Relaxed structures from a DFT study of Mn at the coincidence interface of Ru(0001) with Ta-terminated WC-type TaN(0001)

They can include metastable forms and reference structures, such as a clean host or a free molecule. Learned potentials proposed many of the starting structures, and made any amorphous part.

A periodic cell (MnN39Ru95Ta52, net moment 2.5 μB), relaxed in r2SCAN with the first 42 atoms held:
187
Lattice="10.8172 0 0 -5.4086 9.368 0 -5.4086 3.1227 23.8692" pbc="T T T"
Ru -0.046 1.542 0.071
Ru 8.016 1.461 0.108
Ru 2.66 1.69 0.108
Ru -1.348 3.868 0.1
Ru 1.404 4 0.096
Ru -2.651 6.147 0.096
Ru -0.004 6.244 0.089
Ru 5.537 6.213 0.108
Ru 2.725 6.268 0.1
Ru -4.056 8.632 0.071
Ru -1.39 8.596 0.1
Ru 1.235 8.585 0.096
Ru 4.089 8.559 0.071
Ru 5.303 1.584 0.248
Ru 6.787 3.802 0.248
Ru 4.124 3.978 0.248
N 0.848 2.87 20.222
N -6.237 6.509 20.219
N -3.352 7.193 20.222
N 2.492 8.669 20.222
N -5.413 9.367 20.196
N -2.526 10.082 20.219
N -7.475 11.509 20.219
N 3.747 3.616 20.254
N -4.156 4.309 20.254
N -1.231 5.017 20.259
N 1.672 5.795 20.259
N -0.453 7.92 20.259
N 0.396 10.807 20.254
Ta 5.404 3.121 21.706
Ta -2.441 3.787 21.707
Ta 0.52 4.522 21.709
Ta 3.342 5.363 21.707
Ta -4.619 5.99 21.709
Ta -1.757 6.651 21.709
Ta 1.225 7.559 21.709
Ta -6.657 8.221 21.673
Ta -3.798 8.862 21.673
Ta -0.914 9.583 21.707
Ta -8.734 10.367 21.709
Ta -5.783 11.017 21.673
Ta -2.886 11.743 21.709
Ru -1.372 2.3 2.248
Ru 0.004 4.674 2.227
Ru -1.351 7.026 2.222
Ru 1.364 7.023 2.22
Ru -5.402 9.362 2.241
Ru 1.326 2.344 2.263
Ru 6.762 2.292 2.32
Ru 4.027 2.364 2.322
Ru -2.685 4.659 2.272
Ru 2.721 4.7 2.269
Ru 5.457 4.696 2.322
Ru -4.027 7.042 2.264
Ru 4.108 7.017 2.252
Ru 2.719 9.333 2.264
Ru -2.716 9.402 2.252
Ru -0.016 9.361 2.27
Ru 0.017 6.238 4.342
Ru 0.005 1.549 4.376
Ru 5.414 1.547 4.409
Ru 8.127 1.531 4.383
Ru 2.702 1.559 4.382
Ru -1.337 3.884 4.365
Ru 1.363 3.899 4.36
Ru 4.079 3.905 4.407
Ru 6.784 3.885 4.408
Ru -2.681 6.241 4.368
Ru 2.73 6.242 4.367
Ru 5.442 6.25 4.386
Ru -4.037 8.589 4.376
Ru -1.344 8.584 4.365
Ru 1.366 8.572 4.363
Ru 4.079 8.571 4.376
Ru -1.34 2.315 6.523
Ru 1.359 2.32 6.53
Ru 4.076 2.325 6.546
Ru -2.685 4.69 6.52
Ru 0.012 4.665 6.502
Ru 2.731 4.669 6.509
Ru 5.439 4.679 6.546
Ru -4.017 7.028 6.548
Ru -1.328 7.03 6.499
Ru 1.397 7.005 6.5
Ru 4.097 7.006 6.54
Ru 2.736 9.342 6.546
Ru -5.384 9.357 6.539
Ru -2.679 9.368 6.54
Ru 0.035 9.352 6.535
Ru 6.792 2.327 6.55
Ru -1.363 3.876 8.609
Ru 1.362 3.873 8.586
Ru 0.039 6.232 8.566
Ru 2.774 6.191 8.632
Ru -2.644 6.271 8.645
Ru 1.412 8.531 8.632
Ru -1.308 8.604 8.638
Ru 0 1.543 8.668
Ru 5.45 1.544 8.666
Ru 8.139 1.515 8.672
Ru 2.707 1.564 8.666
Ru 4.091 3.874 8.658
Ru 6.797 3.903 8.668
Ru 5.479 6.242 8.667
Ru -4.021 8.6 8.665
Ru 4.109 8.553 8.662
Mn -0.069 4.662 10.539
Ru 1.427 6.849 10.704
Ru -1.181 7.078 10.716
Ru -1.404 2.336 10.822
Ru 4.135 2.325 10.819
Ru 1.27 2.393 10.826
Ru 6.763 2.358 10.813
Ru 2.709 4.565 10.751
Ru 5.437 4.625 10.811
Ru -2.703 4.748 10.804
Ru 4.155 6.942 10.818
Ru -3.913 7.083 10.826
Ru 2.74 9.227 10.829
Ru -5.385 9.355 10.844
Ru -2.629 9.423 10.817
Ru 0.126 9.361 10.778
Ta 2.5 2.395 13.073
Ta 5.386 3.124 13.095
Ta -2.475 3.789 13.093
Ta 0.464 4.566 13.057
Ta 3.298 5.382 13.063
Ta -4.651 6.003 13.073
Ta -1.801 6.668 13.091
Ta 1.187 7.56 13.082
Ta -6.679 8.227 13.091
Ta -3.811 8.869 13.089
Ta -0.926 9.586 13.074
Ta 2.073 10.367 13.073
Ta -5.788 11.03 13.091
N 0.836 2.89 14.537
N 3.728 3.629 14.528
N -4.181 4.32 14.539
N -1.263 5.035 14.531
N 1.64 5.803 14.52
N -0.48 7.922 14.534
N 0.382 10.813 14.531
N -2.08 2.146 14.564
N 4.554 6.518 14.56
N -3.383 7.202 14.567
N 2.473 8.675 14.559
N -5.429 9.374 14.576
N -2.541 10.088 14.557
Ta 0.402 4.575 15.94
Ta 3.311 5.3 15.949
Ta 2.481 2.416 15.952
Ta 5.389 3.128 15.955
Ta -2.51 3.839 15.958
Ta -4.598 6.005 15.958
Ta -1.689 6.723 15.957
Ta 1.218 7.457 15.953
Ta -6.681 8.176 15.961
Ta -3.768 8.89 15.961
Ta -0.863 9.612 15.954
Ta 2.056 10.332 15.956
Ta -5.837 11.056 15.959
N 0.824 2.897 17.386
N 3.732 3.614 17.391
N -4.172 4.321 17.394
N -1.255 5.042 17.392
N 1.647 5.774 17.389
N -6.256 6.488 17.39
N -3.342 7.2 17.393
N -0.438 7.928 17.394
N 2.47 8.653 17.391
N -5.424 9.373 17.388
N -2.511 10.096 17.389
N 0.394 10.812 17.393
N -7.505 11.531 17.391
Ta 5.399 3.124 18.833
Ta -2.498 3.837 18.83
Ta 0.415 4.569 18.831
Ta 3.32 5.295 18.827
Ta -4.583 6 18.827
Ta -1.674 6.717 18.834
Ta 1.23 7.452 18.833
Ta -6.67 8.171 18.814
Ta -3.755 8.885 18.815
Ta -0.851 9.607 18.829
Ta -8.754 10.329 18.826
Ta -5.829 11.052 18.814
Ta -2.918 11.778 18.825

A periodic cell (MnN39Ru95Ta52, net moment 1.8 μB), relaxed in r2SCAN with the first 42 atoms held:
187
Lattice="10.8172 0 0 -5.4086 9.368 0 -5.4086 3.1227 23.8692" pbc="T T T"
Ru -0.046 1.542 0.071
Ru 8.016 1.461 0.108
Ru 2.66 1.69 0.108
Ru -1.348 3.868 0.1
Ru 1.404 4 0.096
Ru -2.651 6.147 0.096
Ru -0.004 6.244 0.089
Ru 5.537 6.213 0.108
Ru 2.725 6.268 0.1
Ru -4.056 8.632 0.071
Ru -1.39 8.596 0.1
Ru 1.235 8.585 0.096
Ru 4.089 8.559 0.071
Ru 5.303 1.584 0.248
Ru 6.787 3.802 0.248
Ru 4.124 3.978 0.248
N 0.848 2.87 20.222
N -6.237 6.509 20.219
N -3.352 7.193 20.222
N 2.492 8.669 20.222
N -5.413 9.367 20.196
N -2.526 10.082 20.219
N -7.475 11.509 20.219
N 3.747 3.616 20.254
N -4.156 4.309 20.254
N -1.231 5.017 20.259
N 1.672 5.795 20.259
N -0.453 7.92 20.259
N 0.396 10.807 20.254
Ta 5.404 3.121 21.706
Ta -2.441 3.787 21.707
Ta 0.52 4.522 21.709
Ta 3.342 5.363 21.707
Ta -4.619 5.99 21.709
Ta -1.757 6.651 21.709
Ta 1.225 7.559 21.709
Ta -6.657 8.221 21.673
Ta -3.798 8.862 21.673
Ta -0.914 9.583 21.707
Ta -8.734 10.367 21.709
Ta -5.783 11.017 21.673
Ta -2.886 11.743 21.709
Ru -0.006 4.679 2.223
Ru -1.358 7.028 2.224
Ru 1.353 7.025 2.223
Ru -5.412 9.366 2.24
Ru -1.382 2.304 2.25
Ru 1.318 2.349 2.262
Ru 6.751 2.297 2.322
Ru 4.018 2.368 2.322
Ru -2.696 4.663 2.276
Ru 2.711 4.703 2.275
Ru 5.447 4.7 2.323
Ru -4.038 7.047 2.263
Ru 4.098 7.021 2.251
Ru 2.709 9.336 2.263
Ru -2.727 9.407 2.25
Ru -0.026 9.366 2.275
Ru 8.111 1.54 4.384
Ru -0.013 1.557 4.373
Ru 2.683 1.569 4.384
Ru 5.395 1.556 4.411
Ru -1.357 3.891 4.362
Ru 1.344 3.907 4.363
Ru 4.056 3.913 4.412
Ru 6.767 3.893 4.412
Ru -2.7 6.245 4.363
Ru -0.003 6.243 4.356
Ru 2.711 6.248 4.362
Ru 5.422 6.256 4.385
Ru -4.056 8.597 4.373
Ru -1.363 8.591 4.362
Ru 1.347 8.577 4.363
Ru 4.061 8.578 4.374
Ru -1.367 2.33 6.534
Ru 1.335 2.339 6.543
Ru 4.047 2.337 6.548
Ru 6.765 2.335 6.548
Ru -2.707 4.693 6.532
Ru -0.016 4.678 6.497
Ru 2.693 4.678 6.533
Ru 5.408 4.691 6.547
Ru -4.051 7.038 6.542
Ru -1.351 7.039 6.499
Ru 1.361 7.015 6.498
Ru 4.069 7.019 6.535
Ru -5.411 9.367 6.536
Ru -2.709 9.382 6.535
Ru 0.006 9.363 6.533
Ru 2.71 9.354 6.542
Mn -0.001 6.243 8.537
Ru -1.397 3.882 8.635
Ru 1.315 3.895 8.626
Ru 2.742 6.216 8.636
Ru -2.694 6.277 8.626
Ru -1.349 8.633 8.636
Ru 1.373 8.558 8.626
Ru -0.03 1.55 8.662
Ru 8.107 1.526 8.668
Ru 2.676 1.578 8.669
Ru 5.417 1.558 8.665
Ru 4.048 3.893 8.665
Ru 6.754 3.911 8.665
Ru 5.438 6.257 8.668
Ru -4.053 8.615 8.662
Ru 4.078 8.566 8.662
Ru -0.121 4.762 10.657
Ru 1.343 6.88 10.659
Ru -1.223 7.085 10.657
Ru -1.437 2.337 10.82
Ru 4.097 2.349 10.819
Ru 1.25 2.387 10.818
Ru 6.73 2.373 10.819
Ru 2.665 4.599 10.77
Ru 5.393 4.641 10.819
Ru -2.758 4.757 10.771
Ru 4.103 6.954 10.822
Ru -3.967 7.088 10.817
Ru 2.713 9.256 10.819
Ru -5.41 9.366 10.847
Ru -2.668 9.44 10.822
Ru 0.09 9.373 10.774
Ta 2.52 2.368 13.073
Ta 5.405 3.122 13.096
Ta -2.44 3.795 13.077
Ta 0.523 4.516 13.063
Ta 3.334 5.359 13.076
Ta -4.624 5.997 13.073
Ta -1.765 6.652 13.063
Ta 1.228 7.565 13.064
Ta -6.659 8.222 13.091
Ta -3.8 8.861 13.091
Ta -0.907 9.58 13.077
Ta 2.091 10.368 13.073
Ta -5.781 11.018 13.091
N 3.746 3.615 14.532
N -4.157 4.311 14.532
N -1.228 5.025 14.52
N 1.664 5.795 14.521
N -0.449 7.914 14.52
N 0.397 10.807 14.532
N -2.063 2.145 14.56
N 0.85 2.869 14.556
N 4.575 6.512 14.56
N -3.355 7.192 14.556
N 2.491 8.672 14.556
N -5.413 9.367 14.579
N -2.526 10.076 14.56
Ta 0.42 4.568 15.946
Ta -1.669 6.715 15.946
Ta 1.235 7.45 15.946
Ta 2.495 2.406 15.955
Ta 5.404 3.122 15.955
Ta -2.493 3.834 15.952
Ta 3.327 5.294 15.952
Ta -4.578 5.999 15.955
Ta -6.665 8.17 15.961
Ta -3.751 8.881 15.961
Ta -0.847 9.604 15.952
Ta 2.07 10.328 15.955
Ta -5.824 11.049 15.961
N 0.835 2.89 17.389
N 3.743 3.609 17.392
N -4.16 4.317 17.392
N -1.246 5.04 17.39
N 1.659 5.772 17.39
N -6.244 6.484 17.39
N -3.329 7.194 17.39
N -0.427 7.921 17.39
N 2.481 8.649 17.389
N -5.413 9.367 17.388
N -2.5 10.089 17.39
N 0.404 10.807 17.392
N -7.495 11.528 17.39
Ta 5.404 3.121 18.833
Ta -2.493 3.835 18.828
Ta 0.42 4.567 18.831
Ta 3.326 5.293 18.828
Ta -4.577 5.997 18.826
Ta -1.668 6.714 18.831
Ta 1.235 7.45 18.831
Ta -6.664 8.169 18.814
Ta -3.75 8.882 18.814
Ta -0.846 9.604 18.828
Ta -8.748 10.327 18.826
Ta -5.824 11.05 18.814
Ta -2.913 11.775 18.826

A periodic cell (MnN39Ru95Ta52, net moment 2 μB), relaxed in r2SCAN with the first 42 atoms held:
187
Lattice="10.8172 0 0 -5.4086 9.368 0 -5.4086 3.1227 23.8692" pbc="T T T"
Ru -0.046 1.542 0.071
Ru 8.016 1.461 0.108
Ru 2.66 1.69 0.108
Ru -1.348 3.868 0.1
Ru 1.404 4 0.096
Ru -2.651 6.147 0.096
Ru -0.004 6.244 0.089
Ru 5.537 6.213 0.108
Ru 2.725 6.268 0.1
Ru -4.056 8.632 0.071
Ru -1.39 8.596 0.1
Ru 1.235 8.585 0.096
Ru 4.089 8.559 0.071
Ru 5.303 1.584 0.248
Ru 6.787 3.802 0.248
Ru 4.124 3.978 0.248
N 0.848 2.87 20.222
N -6.237 6.509 20.219
N -3.352 7.193 20.222
N 2.492 8.669 20.222
N -5.413 9.367 20.196
N -2.526 10.082 20.219
N -7.475 11.509 20.219
N 3.747 3.616 20.254
N -4.156 4.309 20.254
N -1.231 5.017 20.259
N 1.672 5.795 20.259
N -0.453 7.92 20.259
N 0.396 10.807 20.254
Ta 5.404 3.121 21.706
Ta -2.441 3.787 21.707
Ta 0.52 4.522 21.709
Ta 3.342 5.363 21.707
Ta -4.619 5.99 21.709
Ta -1.757 6.651 21.709
Ta 1.225 7.559 21.709
Ta -6.657 8.221 21.673
Ta -3.798 8.862 21.673
Ta -0.914 9.583 21.707
Ta -8.734 10.367 21.709
Ta -5.783 11.017 21.673
Ta -2.886 11.743 21.709
Ru -0.006 4.675 2.222
Ru -1.36 7.028 2.227
Ru 1.355 7.026 2.221
Ru -5.412 9.364 2.239
Ru -1.382 2.305 2.252
Ru 1.317 2.348 2.268
Ru 6.751 2.298 2.326
Ru 4.018 2.366 2.323
Ru -2.694 4.66 2.275
Ru 2.712 4.702 2.27
Ru 5.447 4.7 2.321
Ru -4.038 7.047 2.261
Ru 4.098 7.02 2.252
Ru 2.708 9.335 2.263
Ru -2.726 9.406 2.252
Ru -0.027 9.364 2.272
Ru -0.003 6.244 4.34
Ru 8.109 1.536 4.381
Ru -0.012 1.553 4.369
Ru 2.682 1.567 4.386
Ru 5.396 1.555 4.412
Ru -1.355 3.888 4.379
Ru 1.344 3.905 4.357
Ru 4.057 3.91 4.41
Ru 6.766 3.89 4.408
Ru -2.699 6.246 4.363
Ru 2.711 6.246 4.366
Ru 5.422 6.255 4.386
Ru -4.056 8.593 4.373
Ru -1.363 8.588 4.367
Ru 1.348 8.574 4.364
Ru 4.06 8.575 4.375
Ru -1.367 2.33 6.525
Ru 1.328 2.339 6.546
Ru 4.047 2.333 6.548
Ru -2.705 4.686 6.518
Ru -0.014 4.674 6.486
Ru 2.693 4.668 6.53
Ru 5.409 4.684 6.549
Ru -4.05 7.035 6.54
Ru -1.352 7.039 6.509
Ru 1.365 7.01 6.507
Ru 4.068 7.013 6.537
Ru 2.71 9.348 6.544
Ru -5.412 9.362 6.537
Ru -2.709 9.379 6.535
Ru 0.011 9.361 6.527
Ru 6.769 2.336 6.554
Mn -1.419 3.863 8.619
Ru 1.292 3.879 8.628
Ru -0.005 6.238 8.58
Ru 2.732 6.207 8.625
Ru -2.694 6.284 8.63
Ru 1.377 8.543 8.628
Ru -1.342 8.626 8.623
Ru -0.031 1.543 8.662
Ru 8.1 1.509 8.68
Ru 2.67 1.578 8.67
Ru 5.415 1.556 8.667
Ru 4.046 3.885 8.662
Ru 6.756 3.903 8.673
Ru 5.439 6.248 8.669
Ru -4.056 8.61 8.658
Ru 4.074 8.557 8.662
Ru -0.191 4.69 10.664
Ru 1.364 6.872 10.684
Ru -1.257 7.109 10.679
Ru -1.443 2.335 10.842
Ru 4.091 2.342 10.823
Ru 1.235 2.383 10.82
Ru 6.723 2.368 10.817
Ru 2.658 4.59 10.76
Ru 5.371 4.627 10.816
Ru -2.783 4.78 10.802
Ru 4.097 6.944 10.821
Ru -3.966 7.096 10.814
Ru 2.703 9.221 10.826
Ru -5.418 9.359 10.841
Ru -2.668 9.433 10.819
Ru 0.087 9.367 10.771
Ta 2.517 2.372 13.071
Ta 5.403 3.121 13.095
Ta -2.437 3.795 13.076
Ta 0.533 4.547 13.055
Ta 3.334 5.367 13.069
Ta -4.624 5.997 13.07
Ta -1.758 6.651 13.083
Ta 1.216 7.568 13.079
Ta -6.662 8.221 13.092
Ta -3.8 8.861 13.09
Ta -0.912 9.58 13.074
Ta 2.09 10.369 13.071
Ta -5.78 11.015 13.086
N 3.746 3.617 14.529
N -4.157 4.312 14.531
N -1.227 5.025 14.525
N 1.666 5.802 14.525
N -0.454 7.917 14.529
N 0.397 10.809 14.532
N -2.063 2.146 14.56
N 0.848 2.879 14.55
N 4.574 6.513 14.56
N -3.358 7.193 14.558
N 2.492 8.675 14.559
N -5.415 9.368 14.577
N -2.528 10.079 14.558
Ta 0.421 4.569 15.945
Ta 2.495 2.409 15.953
Ta 5.404 3.123 15.954
Ta -2.493 3.835 15.953
Ta 3.327 5.296 15.951
Ta -4.579 5.999 15.954
Ta -1.67 6.717 15.951
Ta 1.236 7.453 15.951
Ta -6.665 8.172 15.961
Ta -3.753 8.883 15.961
Ta -0.849 9.607 15.953
Ta 2.07 10.33 15.955
Ta -5.823 11.052 15.959
N 0.835 2.892 17.388
N 3.742 3.61 17.391
N -4.16 4.318 17.392
N -1.245 5.04 17.391
N 1.66 5.773 17.39
N -6.244 6.484 17.39
N -3.33 7.195 17.391
N -0.428 7.923 17.392
N 2.481 8.65 17.391
N -5.413 9.369 17.388
N -2.501 10.091 17.389
N 0.404 10.809 17.392
N -7.495 11.529 17.39
Ta 5.404 3.122 18.832
Ta -2.493 3.836 18.828
Ta 0.42 4.568 18.831
Ta 3.326 5.294 18.828
Ta -4.577 5.998 18.826
Ta -1.669 6.715 18.832
Ta 1.235 7.451 18.832
Ta -6.664 8.17 18.814
Ta -3.75 8.882 18.814
Ta -0.846 9.605 18.828
Ta -8.748 10.328 18.826
Ta -5.824 11.05 18.814
Ta -2.913 11.776 18.825

A periodic cell (MnN39Ru95Ta52, net moment 2 μB), relaxed in r2SCAN with the first 42 atoms held:
187
Lattice="10.8172 0 0 -5.4086 9.368 0 -5.4086 3.1227 23.8692" pbc="T T T"
Ru -0.046 1.542 0.071
Ru 8.016 1.461 0.108
Ru 2.66 1.69 0.108
Ru -1.348 3.868 0.1
Ru 1.404 4 0.096
Ru -2.651 6.147 0.096
Ru -0.004 6.244 0.089
Ru 5.537 6.213 0.108
Ru 2.725 6.268 0.1
Ru -4.056 8.632 0.071
Ru -1.39 8.596 0.1
Ru 1.235 8.585 0.096
Ru 4.089 8.559 0.071
Ru 5.303 1.584 0.248
Ru 6.787 3.802 0.248
Ru 4.124 3.978 0.248
N 0.848 2.87 20.222
N -6.237 6.509 20.219
N -3.352 7.193 20.222
N 2.492 8.669 20.222
N -5.413 9.367 20.196
N -2.526 10.082 20.219
N -7.475 11.509 20.219
N 3.747 3.616 20.254
N -4.156 4.309 20.254
N -1.231 5.017 20.259
N 1.672 5.795 20.259
N -0.453 7.92 20.259
N 0.396 10.807 20.254
Ta 5.404 3.121 21.706
Ta -2.441 3.787 21.707
Ta 0.52 4.522 21.709
Ta 3.342 5.363 21.707
Ta -4.619 5.99 21.709
Ta -1.757 6.651 21.709
Ta 1.225 7.559 21.709
Ta -6.657 8.221 21.673
Ta -3.798 8.862 21.673
Ta -0.914 9.583 21.707
Ta -8.734 10.367 21.709
Ta -5.783 11.017 21.673
Ta -2.886 11.743 21.709
Ru -1.378 2.305 2.25
Ru -0.001 4.679 2.227
Ru -1.357 7.029 2.225
Ru 1.358 7.027 2.22
Ru 4.101 7.022 2.25
Ru -5.409 9.367 2.239
Ru 6.754 2.297 2.32
Ru 1.322 2.35 2.263
Ru 4.021 2.37 2.323
Ru -2.693 4.667 2.271
Ru 2.715 4.704 2.271
Ru 5.448 4.701 2.329
Ru -4.032 7.047 2.265
Ru 2.712 9.337 2.264
Ru -2.723 9.406 2.256
Ru -0.022 9.367 2.27
Ru 0.006 6.244 4.341
Ru 8.118 1.54 4.384
Ru -0.006 1.559 4.372
Ru 2.689 1.569 4.385
Ru 5.402 1.557 4.41
Ru -1.347 3.892 4.361
Ru 1.348 3.908 4.365
Ru 4.064 3.915 4.412
Ru 6.772 3.893 4.402
Ru -2.693 6.249 4.378
Ru 2.717 6.25 4.364
Ru 5.429 6.258 4.382
Ru -4.049 8.599 4.374
Ru -1.357 8.593 4.362
Ru 1.354 8.579 4.365
Ru 4.066 8.58 4.374
Ru -1.356 2.332 6.535
Ru 1.342 2.341 6.539
Ru 4.057 2.338 6.545
Ru 6.773 2.34 6.546
Ru -2.703 4.696 6.507
Ru -0.013 4.679 6.508
Ru 2.704 4.676 6.524
Ru -4.033 7.035 6.531
Ru -1.345 7.047 6.496
Ru 1.377 7.015 6.506
Ru 4.081 7.02 6.537
Ru -5.401 9.368 6.536
Ru -2.698 9.381 6.541
Ru 0.015 9.368 6.532
Ru 2.72 9.355 6.54
Ru 5.421 4.694 6.553
Ru -1.386 3.901 8.617
Ru 1.32 3.894 8.622
Ru 0.009 6.247 8.58
Ru 2.753 6.214 8.615
Mn -2.671 6.3 8.644
Ru -1.337 8.635 8.64
Ru 1.393 8.56 8.626
Ru 8.118 1.528 8.67
Ru -0.019 1.552 8.658
Ru 2.687 1.588 8.668
Ru 5.43 1.57 8.667
Ru 4.062 3.897 8.662
Ru 6.766 3.916 8.667
Ru 5.457 6.255 8.674
Ru -4.04 8.619 8.666
Ru 4.09 8.569 8.659
Ru -0.102 4.731 10.665
Ru 1.407 6.904 10.669
Ru -1.206 7.131 10.717
Ru -1.417 2.351 10.807
Ru 1.251 2.4 10.819
Ru 4.114 2.361 10.824
Ru 6.747 2.379 10.814
Ru 2.675 4.601 10.765
Ru 5.413 4.646 10.822
Ru -2.734 4.798 10.783
Ru 4.116 6.957 10.814
Ru -3.921 7.103 10.839
Ru 2.727 9.252 10.827
Ru -5.401 9.376 10.84
Ru 0.115 9.396 10.772
Ru -2.656 9.451 10.815
Ta 2.515 2.366 13.072
Ta 5.395 3.121 13.095
Ta -2.447 3.792 13.059
Ta 0.515 4.526 13.075
Ta 3.325 5.367 13.071
Ta -4.64 5.995 13.072
Ta -1.78 6.643 13.087
Ta 1.196 7.555 13.073
Ta -6.67 8.223 13.089
Ta -3.806 8.857 13.091
Ta -0.924 9.57 13.071
Ta 2.079 10.363 13.072
Ta -5.789 11.018 13.089
N 3.74 3.615 14.53
N -4.166 4.312 14.529
N -1.237 5.018 14.526
N 1.657 5.796 14.525
N -0.466 7.91 14.531
N 0.388 10.805 14.53
N -2.071 2.144 14.557
N 0.845 2.867 14.555
N 4.566 6.512 14.561
N -3.365 7.192 14.563
N 2.48 8.671 14.555
N -5.421 9.366 14.576
N -2.532 10.074 14.56
Ta -2.499 3.832 15.95
Ta 0.414 4.565 15.949
Ta 1.228 7.45 15.95
Ta 2.49 2.405 15.955
Ta 5.398 3.121 15.954
Ta 3.321 5.293 15.952
Ta -4.586 5.997 15.956
Ta -1.677 6.713 15.954
Ta -6.672 8.17 15.96
Ta -3.758 8.88 15.962
Ta -0.854 9.604 15.952
Ta 2.063 10.327 15.954
Ta -5.83 11.048 15.959
N 0.831 2.889 17.39
N 3.739 3.609 17.392
N -4.164 4.316 17.392
N -1.25 5.037 17.392
N 1.655 5.771 17.391
N -6.249 6.483 17.39
N -3.335 7.194 17.392
N -0.431 7.921 17.392
N 2.476 8.648 17.39
N -5.418 9.367 17.388
N -2.504 10.089 17.39
N 0.4 10.806 17.392
N -7.499 11.527 17.389
Ta 5.402 3.121 18.832
Ta -2.495 3.834 18.828
Ta 0.418 4.567 18.832
Ta 3.324 5.293 18.828
Ta -4.579 5.997 18.826
Ta -1.671 6.714 18.833
Ta 1.233 7.45 18.832
Ta -6.667 8.169 18.814
Ta -3.752 8.882 18.815
Ta -0.848 9.604 18.828
Ta -8.751 10.327 18.825
Ta -5.827 11.049 18.814
Ta -2.915 11.775 18.826
